Relaxed crystal structures

AlMo3O6 (P-62m), relaxed in r2SCAN:
{"group": "P-62m", "cell": {"a": 4.803, "c": 5.374}, "sites": [["Al", "1a", 0, 0, 0], ["Mo", "3g", 0.3409, 0, 0.5], ["O", "6i", 0.6973, 0, 0.2413]]}

AlMo3O6 (R-3), relaxed in r2SCAN:
{"group": "R-3", "cell": {"a": 7.781, "c": 13.646}, "sites": [["Al", "6c", 0, 0, 0.269], ["Mo", "18f", 0.2199, 0.1954, 0.0722], ["O", "18f", 0.4325, 0.1765, -0.001], ["O", "18f", 0.0243, 0.2017, 0.174]]}

AlMo3O6 (C2/m), relaxed in r2SCAN:
{"group": "C2/m", "cell": {"a": 19.735, "b": 2.906, "c": 8.547, "beta": 111.59}, "sites": [["Mo", "4i", 0.0696, 0.5, 0.1053], ["Mo", "4i", 0.0302, 0, 0.8159], ["Mo", "4i", 0.3417, 0, 0.2756], ["Al", "4i", 0.2208, 0.5, 0.3434], ["O", "4i", 0.1542, 0, 0.2402], ["O", "4i", 0.2881, 0, 0.4453], ["O", "4i", 0.9608, 0.5, 0.6948], ["O", "4i", 0.1103, 0.5, 0.9126], ["O", "4i", 0.2677, 0.5, 0.1862], ["O", "4i", 0.4156, 0.5, 0.3602]]}

AlMo3O6 (R32), relaxed in r2SCAN:
{"group": "R32", "cell": {"a": 5.116, "c": 28.064}, "sites": [["Al", "6c", 0, 0, 0.047], ["Mo", "6c", 0, 0, 0.2087], ["Mo", "6c", 0, 0, 0.2993], ["Mo", "6c", 0, 0, 0.4529], ["O", "9d", 0.283, 0, 0], ["O", "18f", 0.671, 0.0196, 0.2543], ["O", "9e", 0.3321, 0, 0.5]]}

AlMo3O6 (P-1), relaxed in r2SCAN:
{"group": "P-1", "cell": {"a": 9.879, "b": 9.7, "c": 5.325, "alpha": 81.37, "beta": 80.51, "gamma": 119.9}, "sites": [["Al", "1b", 0, 0, 0.5], ["Al", "1f", 0.5, 0, 0.5], ["Al", "1g", 0, 0.5, 0.5], ["Al", "1h", 0.5, 0.5, 0.5], ["Mo", "2i", 0.0786, 0.929, -0.0032], ["Mo", "2i", 0.4095, 0.5964, 0.001], ["Mo", "2i", 0.743, 0.2626, -0.0003], ["Mo", "2i", 0.2249, 0.2393, -0.0131], ["Mo", "2i", 0.5594, 0.9034, -0.0016], ["Mo", "2i", 0.8913, 0.5739, -0.0035], ["O", "2i", 0.2013, 0.0452, 0.2522], ["O", "2i", 0.374, 0.881, 0.2757], ["O", "2i", 0.5466, 0.6955, 0.2531], ["O", "2i", 0.6833, 0.5314, 0.2722], ["O", "2i", 0.8954, 0.3899, 0.2454], ["O", "2i", 0.0296, 0.1912, 0.2734], ["O", "2i", 0.1956, 0.5353, 0.2938], ["O", "2i", 0.3862, 0.3869, 0.2244], ["O", "2i", 0.5398, 0.1961, 0.2909], ["O", "2i", 0.6942, 0.0412, 0.2291], ["O", "2i", 0.8842, 0.8784, 0.2908], ["O", "2i", 0.0429, 0.6972, 0.2283]]}

AlMo3O6 (Pna21), relaxed in r2SCAN:
{"group": "Pna2_1", "cell": {"a": 4.793, "b": 8.52, "c": 10.43}, "sites": [["Mo", "4a", 0.6715, 0.8346, -0.006], ["Mo", "4a", 0.1661, 0.3222, 0.7812], ["Al", "4a", 0.8246, 0.6612, 0.6853], ["Mo", "4a", 0.668, 0.5197, 1], ["O", "4a", 0.341, 0.8302, 0.8573], ["O", "4a", -0.0036, 0.4889, 0.6347], ["O", "4a", 0.4821, 0.663, 0.6317], ["O", "4a", 0.5027, 0.6767, 0.1383], ["O", "4a", 0.828, 0.3468, 0.8956], ["O", "4a", 0.3321, 0.4932, 0.8862]]}

AlMo3O6 (P1), relaxed in r2SCAN:
{"group": "P1", "cell": {"a": 6.66, "b": 6.322, "c": 6.683, "alpha": 107.86, "beta": 108.56, "gamma": 107.12}, "sites": [["Al", "1a", 0.5, 0.5, 0.5], ["Al", "1a", 0.4395, 0.8432, 0.3052], ["Mo", "1a", 0.3146, 0.1271, 0.0041], ["Mo", "1a", 0.0091, 0.3191, 0.1071], ["Mo", "1a", 0.0801, 0.0321, 0.318], ["Mo", "1a", 0.6828, 0.8954, 0.9912], ["Mo", "1a", 0.9746, 0.6995, 0.8896], ["Mo", "1a", 0.9148, 0.9944, 0.6889], ["O", "1a", 0.6783, 0.2178, 0.0542], ["O", "1a", 0.1203, 0.7125, 0.2293], ["O", "1a", 0.2174, 0.0805, 0.6777], ["O", "1a", 0.3357, 0.8089, 0.9829], ["O", "1a", 0.9344, 0.33, 0.7984], ["O", "1a", 0.736, 0.9261, 0.3106], ["O", "1a", 0.3725, 0.4744, 0.1844], ["O", "1a", 0.181, 0.3944, 0.4447], ["O", "1a", 0.4276, 0.1585, 0.3597], ["O", "1a", 0.6184, 0.5593, 0.8094], ["O", "1a", 0.8153, 0.6296, 0.5498], ["O", "1a", 0.5567, 0.8441, 0.6006]]}

AlMo3O6 (P63/m), relaxed in r2SCAN:
{"group": "P6_3/m", "cell": {"a": 7.592, "c": 10.157}, "sites": [["Al", "4f", "1/3", "2/3", 0.3714], ["Mo", "12i", 0.8773, 0.5293, 0.3723], ["O", "6h", 0.1087, 0.5302, 0.25], ["O", "6h", 0.9074, 0.7327, 0.25], ["O", "12i", 0.6952, 0.5435, 0.5131]]}

AlMo3O6 (R-3), relaxed in r2SCAN:
{"group": "R-3", "cell": {"a": 4.698, "c": 31.681}, "sites": [["Al", "6c", "1/3", "2/3", -0.0055], ["Mo", "6c", 0, 0, 0.076], ["Mo", "6c", "1/3", "2/3", 0.0815], ["Mo", "6c", 0, 0, 0.1686], ["O", "18f", 0.6427, 0.6538, 0.0346], ["O", "18f", 0.67, 0.0015, 0.1226]]}

AlMo3O6 (R32), relaxed in r2SCAN:
{"group": "R32", "cell": {"a": 4.679, "c": 126.566}, "sites": [["Al", "6c", 0, 0, 0.0105], ["Al", "6c", "2/3", "1/3", 0.0067], ["Al", "6c", "2/3", "1/3", 0.0274], ["Al", "6c", "1/3", "2/3", 0.0242], ["Mo", "6c", "1/3", "2/3", 0.0463], ["Mo", "6c", 0, 0, 0.045], ["Mo", "6c", 0, 0, 0.0682], ["Mo", "6c", "2/3", "1/3", 0.0672], ["Mo", "6c", "2/3", "1/3", 0.0902], ["Mo", "6c", "1/3", "2/3", 0.0892], ["Mo", "6c", "1/3", "2/3", 0.1122], ["Mo", "6c", 0, 0, 0.1112], ["Mo", "6c", 0, 0, 0.1341], ["Mo", "6c", "2/3", "1/3", 0.1332], ["Mo", "6c", "2/3", "1/3", 0.1561], ["Mo", "6c", "1/3", "2/3", 0.1552], ["O", "9d", 0.3071, 0, 0], ["O", "18f", 0.3587, 0.3344, 0.0172], ["O", "18f", 0.6419, 0.655, 0.0345], ["O", "18f", 0.67, 0.0021, 0.0567], ["O", "18f", 1.0008, 0.3336, 0.0787], ["O", "18f", -0.0005, 0.6667, 0.1007], ["O", "18f", 0.3338, 0, 0.1227], ["O", "18f", 0.3328, 0.3333, 0.1447], ["O", "9e", 0.3338, 0, 0.5]]}

AlMo3O6 (P321), relaxed in r2SCAN:
{"group": "P321", "cell": {"a": 4.667, "c": 42.343}, "sites": [["Al", "2c", 0, 0, 0.0314], ["Al", "2d", "2/3", "1/3", 0.0202], ["Al", "2d", "2/3", "1/3", 0.0821], ["Al", "2d", "1/3", "2/3", 0.0726], ["Mo", "2d", "1/3", "2/3", 0.1387], ["Mo", "2c", 0, 0, 0.1345], ["Mo", "2c", 0, 0, 0.2026], ["Mo", "2d", "2/3", "1/3", 0.2029], ["Mo", "2c", 0, 0, 0.2688], ["Mo", "2d", "1/3", "2/3", 0.2688], ["Mo", "2c", 0, 0, 0.3349], ["Mo", "2d", "2/3", "1/3", 0.3348], ["Mo", "2c", 0, 0, 0.4009], ["Mo", "2d", "1/3", "2/3", 0.4009], ["Mo", "2c", 0, 0, 0.467], ["Mo", "2d", "2/3", "1/3", 0.467], ["O", "3e", 0.3073, 0, 0], ["O", "6g", 0.3586, 0.3344, 0.0516], ["O", "6g", 0.6422, 0.6553, 0.1034], ["O", "6g", 0.6695, 0.0032, 0.1697], ["O", "6g", 0.3359, -0.0006, 0.2358], ["O", "6g", 0.6645, 0.0002, 0.3018], ["O", "6g", 0.3357, 0, 0.3679], ["O", "6g", 0.6643, 0, 0.4339], ["O", "3f", 0.3356, 0, 0.5]]}

AlMo3O6 (C2/m), relaxed in r2SCAN:
{"group": "C2/m", "cell": {"a": 4.979, "b": 8.627, "c": 10.519, "beta": 103.33}, "sites": [["Al", "4g", 0, 0.3403, 0], ["Mo", "8j", 0.7499, 0.359, 0.2367], ["Mo", "4h", 0, 0.1449, 0.5], ["O", "4i", 0.4007, 0, 0.1022], ["O", "8j", 0.3639, 0.3043, 0.1081], ["O", "4i", 0.1296, 0, 0.3711], ["O", "8j", 0.1247, 0.3058, 0.3666]]}
